Relaxed structures: amorphous Fe59Zr19Ni14Cr8

A learned potential made each cell by melting and quenching, and DFT then relaxed it at 0 K.

A cell of the glass, with its volume free (8 Cr, 59 Fe, 14 Ni and 19 Zr atoms), relaxed in r2SCAN:
100
Lattice="11.1783 0 0 0 11.1783 0 0 0 11.1783" pbc="T T T"
Fe 1.51 1.006 0.166
Fe 0.452 5.722 0.308
Fe 4.172 7.459 0.394
Fe 4.994 9.895 0.424
Fe 8.723 0.401 0.482
Fe 10.959 10.495 0.698
Fe 10.526 1.905 1.004
Zr 4.722 4.568 0.98
Zr 2.327 9.451 1.094
Ni 7.672 5.242 1.212
Zr 6.706 7.713 1.311
Fe 10.033 4.227 1.369
Fe 9.502 6.693 1.433
Fe 2.366 6.333 1.491
Fe 0.312 7.897 1.55
Fe 9.126 9.198 1.482
Zr 1.676 3.446 1.783
Zr 3.783 0.885 2.126
Zr 7.821 2.723 2.118
Fe 0.892 0.699 2.445
Zr 6.744 10.679 2.57
Fe 9.468 0.431 2.767
Ni 4.491 9.349 2.82
Ni 6.09 5.605 2.868
Fe 0.32 5.671 2.903
Fe 4.256 7.053 2.897
Fe 0.013 9.795 3.138
Fe 10.55 2.699 3.379
Fe 1.531 7.863 3.524
Ni 5.994 1.722 3.736
Fe 10.123 7.697 3.682
Fe 2.596 5.724 3.835
Ni 2.421 10.289 3.771
Zr 8.97 5.254 3.878
Zr 4.076 3.454 3.97
Fe 8.853 9.661 4.162
Cr 1.902 1.557 4.324
Zr 6.591 7.812 4.299
Fe 6.653 4.093 4.363
Fe 8.515 2.675 4.665
Cr 1.253 3.816 4.771
Fe 10.559 0.386 4.972
Fe 7.737 0.519 5.028
Fe 5.032 5.909 5.17
Zr 3.215 8.268 5.327
Zr 4.669 0.058 5.428
Fe 0.113 9.166 5.586
Ni 10.292 3.827 5.801
Zr 0.557 6.432 5.859
Ni 6.886 9.572 5.9
Cr 8.861 7.715 6.001
Fe 3.146 4.951 6.08
Fe 1.728 10.948 6.064
Fe 7.31 5.522 6.152
Fe 3.018 2.341 6.349
Ni 0.517 1.962 6.396
Zr 5.919 2.914 6.478
Fe 9.1 10.27 6.614
Ni 6.754 0.342 7.221
Zr 9.137 1.799 7.176
Fe 9.578 5.453 7.277
Fe 1.257 4.176 7.357
Zr 5.229 8.053 7.372
Fe 5.369 5.426 7.59
Fe 11.11 10.754 7.669
Fe 1.586 8.697 7.752
Ni 3.279 10.538 7.775
Fe 2.668 6.54 7.875
Cr 10.164 8.033 7.979
Cr 3.468 3.903 8.22
Fe 7.659 6.803 8.207
Cr 7.734 9.261 8.321
Fe 4.495 1.487 8.414
Fe 7.624 4.326 8.351
Fe 10.531 3.529 8.466
Zr 1.654 1.574 8.645
Fe 6.814 2.093 8.8
Fe 0.52 5.951 8.818
Fe 5.533 10.53 9.05
Fe 8.19 0.321 9.257
Fe 5.272 3.743 9.537
Fe 3.594 8.925 9.53
Fe 4.254 6.25 9.604
Ni 1.194 10.095 9.728
Ni 10.687 0.893 9.846
Fe 9.727 9.906 9.84
Fe 5.9 8.244 9.891
Zr 9.392 5.472 10.089
Fe 2.346 4.79 10.197
Cr 6.488 5.931 10.154
Fe 3.472 0.112 10.315
Cr 9.002 2.519 10.259
Fe 1.954 7.369 10.309
Fe 8.41 7.899 10.383
Ni 0.43 3.345 10.536
Fe 10.796 7.965 10.554
Fe 3.342 2.509 10.673
Fe 7.23 3.715 10.769
Ni 7.275 9.952 10.885
Zr 5.94 1.315 11.072

A cell of the glass, with its volume free (8 Cr, 59 Fe, 14 Ni and 19 Zr atoms), relaxed in r2SCAN:
100
Lattice="11.1429 0 0 0 11.1429 0 0 0 11.1429" pbc="T T T"
Ni 0.72 4.12 0.008
Zr 2.534 1.89 0.125
Fe 8.078 9.894 0.258
Ni 7.14 7.088 0.408
Fe 1.123 10.772 0.429
Cr 10.652 8.724 0.494
Ni 4.226 3.836 0.834
Fe 9.878 0.101 1.144
Fe 5.069 1.431 1.15
Fe 2.003 8.595 1.081
Zr 9.647 3.052 1.333
Cr 5.672 10.28 1.348
Fe 7.562 1.215 1.45
Fe 4.545 8.154 1.392
Zr 2.864 5.97 1.59
Ni 7.877 5.075 1.742
Fe 9.178 7.228 1.751
Fe 11.101 5.415 1.917
Fe 5.556 5.698 1.879
Ni 3.195 10.689 1.936
Fe 1.618 3.689 2.247
Fe 0.82 1.317 2.33
Cr 6.127 3.409 2.401
Fe 7.456 10.375 2.699
Cr 3.506 2.193 2.766
Fe 9.428 9.298 2.835
Fe 0.679 10.149 2.909
Zr 6.971 7.758 3.006
Ni 2.808 8.32 3.263
Zr 0.163 7.542 3.418
Ni 10.738 3.525 3.584
Cr 9.191 5.477 3.642
Zr 9.567 0.797 3.747
Fe 8.156 3.183 3.715
Fe 4.575 6.705 3.82
Zr 6.294 1.228 3.938
Fe 2.587 0.224 4.014
Fe 4.343 4.1 4.18
Zr 4.706 9.74 4.24
Fe 6.569 5.185 4.268
Zr 2.21 5.949 4.747
Zr 1.637 2.757 4.934
Ni 4.109 1.7 5.099
Fe 10.391 9.417 5.081
Fe 0.696 0.178 5.204
Fe 8.864 7.252 5.297
Fe 1.826 9.045 5.338
Fe 10.906 5.15 5.438
Zr 7.673 9.871 5.399
Ni 6.118 7.495 5.554
Ni 10.192 2.293 5.668
Fe 8.573 4.188 5.79
Fe 3.845 7.902 5.96
Fe 6.125 3.277 6.053
Fe 7.966 1.623 6.283
Fe 0.051 7.435 6.27
Fe 5.726 0.561 6.47
Fe 4.19 5.174 6.468
Fe 3.157 10.896 6.515
Fe 9.871 0.038 6.604
Fe 6.79 5.608 6.751
Ni 0.963 1.534 7.106
Fe 1.779 4.417 7.074
Fe 5.397 9.396 7.093
Fe 10.583 3.685 7.381
Fe 9.516 8.869 7.366
Zr 3.652 2.377 7.528
Cr 0.716 9.874 7.455
Fe 7.293 7.954 7.579
Zr 9.331 6.07 7.731
Zr 2.099 7.072 7.849
Fe 7.977 3.656 8.106
Fe 4.908 6.847 8.198
Fe 10.043 1.504 8.433
Ni 6.436 1.954 8.367
Fe 5.506 4.318 8.426
Fe 3.391 9.271 8.357
Zr 7.751 10.728 8.406
Fe 4.75 0.1 8.611
Cr 1.853 0.353 9.026
Fe 1.12 2.92 9.025
Fe 0.411 5.269 8.957
Fe 10.86 7.797 9.076
Fe 7.085 6.068 9.243
Fe 9.804 3.54 9.713
Zr 3.104 4.739 9.706
Ni 8.587 8.216 9.675
Fe 10.335 10.454 9.722
Fe 1.467 9.107 9.85
Zr 5.84 8.758 9.94
Ni 4.654 2.283 9.952
Fe 3.335 7.645 10.335
Fe 8.605 1.371 10.404
Fe 6.296 0.521 10.472
Fe 11.087 1.539 10.684
Fe 5.121 6.083 10.703
Zr 6.775 3.63 10.805
Zr 9.487 5.865 10.827
Fe 1.081 6.701 10.765
Cr 3.691 10.347 10.781

A cell of the glass, with its volume free (8 Cr, 59 Fe, 14 Ni and 19 Zr atoms), relaxed in r2SCAN:
100
Lattice="11.1461 0 0 0 11.1461 0 0 0 11.1461" pbc="T T T"
Fe 10.109 0.386 0.232
Fe 4.591 0.616 0.296
Fe 7.787 9.646 0.511
Zr 7.304 0.966 0.643
Fe 9.335 5.129 0.597
Cr 8.384 7.415 0.738
Cr 6.761 5.646 0.902
Cr 9.47 2.81 0.952
Zr 5.12 3.318 1.034
Cr 2.413 4.297 1.053
Zr 11.116 7.13 1.238
Ni 0.966 9.597 1.19
Fe 5.533 9.719 1.323
Ni 4.359 6.084 1.519
Fe 2.745 7.971 1.508
Ni 0.19 4.349 1.637
Zr 0.772 1.561 2.043
Fe 9.905 9.761 1.994
Fe 7.528 3.314 2.39
Fe 6.325 7.7 2.417
Zr 3.151 10.588 2.387
Fe 9.224 0.984 2.618
Fe 5.764 0.811 2.697
Fe 3.473 2.138 2.716
Ni 1.898 6.09 2.801
Fe 8.386 5.78 2.864
Fe 7.505 10.012 2.911
Fe 5.98 5.324 3.225
Fe 9.838 3.371 3.319
Fe 3.679 4.534 3.28
Fe 9 8.02 3.401
Ni 0.579 10.618 3.545
Fe 10.731 5.651 3.583
Fe 1.318 3.556 3.746
Ni 5.186 9.536 3.836
Fe 5.61 2.992 3.896
Zr 3.925 7.355 4.052
Zr 0.666 8.178 4.272
Ni 9.532 10.428 4.338
Fe 2.122 1.072 4.451
Fe 10.711 1.511 4.717
Fe 4.689 0.678 4.803
Zr 7.737 1.381 4.782
Ni 2.714 9.828 4.822
Fe 3.48 2.991 5.105
Zr 7.899 4.354 5.17
Zr 6.843 7.443 5.177
Fe 6.943 10.189 5.326
Ni 4.977 5.012 5.361
Fe 9.553 6.469 5.391
Fe 10.697 4.158 5.527
Zr 1.967 5.458 5.557
Fe 9.309 8.747 5.859
Fe 1.304 2.608 6.134
Zr 0.823 10.629 6.534
Ni 2.185 7.923 6.627
Zr 4.378 9.328 6.619
Fe 3.234 1.1 6.749
Fe 9.212 10.938 6.714
Zr 5.595 2.879 6.828
Fe 4.332 6.446 7.008
Fe 5.494 0.311 7.2
Fe 6.762 5.522 7.246
Fe 11.139 7.037 7.244
Zr 10.018 2.222 7.421
Ni 9.426 5.058 7.392
Fe 3.151 3.741 7.469
Fe 7.385 9.479 7.462
Fe 8.526 7.199 7.55
Fe 7.538 1.094 7.81
Cr 0.693 4.359 7.99
Fe 10 9.035 8.204
Cr 6.118 7.554 8.296
Fe 1.68 1.756 8.41
Fe 7.676 3.66 8.399
Fe 2.367 6.08 8.389
Fe 3.007 10.776 8.858
Fe 11.039 0.082 9.003
Fe 4.091 1.921 9.042
Ni 3.867 7.99 8.972
Zr 5.03 4.992 9.43
Cr 8.602 10.773 9.361
Zr 1.308 8.529 9.458
Ni 6.26 2.001 9.614
Fe 9.707 4.354 9.583
Fe 7.932 8.383 9.628
Zr 5.686 10.21 9.562
Fe 7.715 5.905 9.663
Fe 10 6.905 9.715
Fe 8.87 1.987 9.782
Fe 2.682 3.954 9.822
Fe 0.753 5.515 10.277
Zr 0.34 2.67 10.383
Fe 10.091 9.199 10.711
Fe 1.438 11.139 10.735
Fe 2.968 6.5 10.788
Fe 7.483 3.685 10.868
Fe 5.547 7.612 10.952
Ni 3.483 9.441 10.991
Cr 2.798 1.837 11.11

A cell of the glass, with its volume free (8 Cr, 59 Fe, 14 Ni and 19 Zr atoms), relaxed in r2SCAN:
100
Lattice="11.1617 0 0 0 11.1617 0 0 0 11.1617" pbc="T T T"
Zr 6.999 7.616 0.036
Fe 9.508 1.92 0.197
Fe 9.687 6.324 0.286
Fe 2.103 0.079 0.443
Zr 1.003 2.49 0.783
Fe 8.092 10.01 0.916
Ni 3.682 2.073 1.03
Fe 1.106 5.215 1.084
Fe 0.487 7.782 1.075
Fe 9.947 4.115 1.27
Ni 5.813 10.222 1.322
Ni 5.664 3.632 1.409
Zr 10.595 10.779 1.387
Ni 9.272 8.095 1.821
Ni 7.893 2.903 1.947
Cr 2.785 6.936 1.955
Fe 7.921 5.797 2.053
Fe 5.454 6.175 2.231
Fe 2.023 9.54 2.217
Fe 3.785 11.079 2.179
Fe 6.987 8.216 2.454
Fe 8.027 0.551 2.62
Fe 10.583 6.152 2.555
Ni 10.061 2.065 2.692
Zr 3.299 3.944 2.731
Cr 4.425 8.516 2.825
Zr 5.537 1.583 3.195
Fe 0.505 3.967 3.151
Fe 9.173 4.423 3.498
Fe 6.49 4.267 3.572
Fe 8.504 9.62 3.622
Zr 1.39 1.108 3.669
Zr 11.135 8.672 3.72
Fe 1.572 6.061 3.755
Cr 5.988 9.99 3.891
Ni 8.952 7.028 3.987
Fe 3.962 6.242 4.264
Cr 8.032 2.442 4.379
Fe 2.379 8.24 4.374
Fe 3.256 10.476 4.511
Fe 9.813 0.295 4.576
Zr 6.528 6.873 4.615
Ni 3.691 1.958 4.916
Fe 10.387 2.964 4.96
Fe 10.815 5.797 5.131
Fe 4.661 4.176 5.163
Fe 7.499 0.163 5.349
Ni 4.535 8.552 5.469
Zr 1.774 3.883 5.616
Fe 8.694 4.929 5.725
Fe 0.634 10.446 5.652
Zr 9.265 8.61 6.039
Fe 5.167 11.033 6.022
Fe 5.883 2.078 6.195
Cr 2.874 6.636 6.391
Fe 0.728 7.723 6.411
Cr 6.565 4.39 6.46
Fe 6.698 9.021 6.544
Fe 2.509 9.41 6.622
Fe 8.441 2.313 6.69
Cr 10.999 1.496 6.779
Fe 5.199 6.529 6.848
Zr 2.665 0.903 6.952
Fe 10.538 3.934 7.131
Ni 9.165 11.08 7.146
Fe 7.632 6.737 7.163
Fe 10.128 6.32 7.496
Fe 7.034 0.277 7.949
Zr 3.932 3.801 7.906
Cr 1.495 5.545 8.009
Fe 8.445 4.464 8.153
Zr 4.662 9.458 8.192
Zr 11.142 9.794 8.22
Fe 1.224 2.857 8.374
Ni 4.852 1.066 8.525
Fe 6.655 2.746 8.525
Fe 2.127 8.158 8.636
Fe 8.136 9.055 8.608
Fe 6.179 5.244 8.814
Fe 3.886 6.549 8.831
Ni 6.122 7.605 8.896
Fe 9.145 2.104 8.969
Fe 2.452 10.61 9.189
Fe 8.62 6.617 9.332
Fe 11.137 7.245 9.547
Fe 0.321 0.876 9.818
Fe 2.746 1.777 9.793
Zr 10.733 4.448 9.806
Fe 9.117 11 9.933
Ni 6.461 10.002 10.064
Fe 2.44 4.154 10.195
Fe 4.939 2.905 10.359
Ni 2.051 6.622 10.547
Fe 9.66 8.701 10.649
Fe 4.434 0.218 10.748
Fe 1.023 9.337 10.656
Zr 7.66 4.283 10.823
Zr 6.922 1.222 11.058
Zr 4.495 5.493 11.106
Zr 3.788 8.8 11.154
